Relaxed surfaces of HgS (P63mc)

Miller indices refer to the conventional cell with roughly a = 4.2 Å, c = 6.8 Å. A slab's termination, or an adsorbate's site, needn't be the most stable one. Unless it was free, the lattice is the bulk crystal's, which may come from another functional.

A (11-20) slab (14 Hg and 14 S atoms), relaxed in r2SCAN+rVV10:
28
Lattice="6.8052 0 0 0 7.2224 0 0 0 26.6496" pbc="T T F"
S 5.844 2.011 7.053
S 2.442 5.211 7.053
Hg 4.063 3.52 7.229
Hg 0.661 3.703 7.229
S 2.413 1.41 9.018
S 5.816 5.813 9.018
Hg 6.8 0.832 9.444
Hg 3.397 6.391 9.444
S 5.793 2.335 11.235
Hg 3.205 2.453 11.193
Hg 6.607 4.769 11.193
S 2.391 4.887 11.235
Hg 6.65 1.155 13.325
S 2.416 1.271 13.325
S 5.819 5.951 13.325
Hg 3.248 6.067 13.325
S 5.793 2.335 15.414
S 2.391 4.887 15.414
Hg 3.205 2.453 15.456
Hg 6.607 4.769 15.456
Hg 6.8 0.832 17.206
Hg 3.397 6.391 17.206
S 2.413 1.41 17.632
S 5.816 5.813 17.632
Hg 4.063 3.52 19.421
Hg 0.661 3.703 19.421
S 5.844 2.011 19.597
S 2.442 5.211 19.597

A (10-10) slab (8 Hg and 8 S atoms), relaxed in r2SCAN+rVV10:
16
Lattice="4.1699 0 0 0 6.8052 0 0 0 26.1774" pbc="T T F"
S 2.085 2.584 6.825
Hg 2.085 0.336 7.736
Hg 0 3.289 8.041
S 0 5.885 8.39
S 0 2.52 10.56
Hg 0 6.786 10.858
Hg 2.085 3.366 11.727
S 2.085 5.91 12
S 2.085 2.507 14.177
Hg 2.085 6.769 14.45
Hg 0 3.383 15.32
S 0 5.922 15.617
S 0 2.483 17.787
Hg 0 6.691 18.136
Hg 2.085 3.738 18.441
S 2.085 5.987 19.353
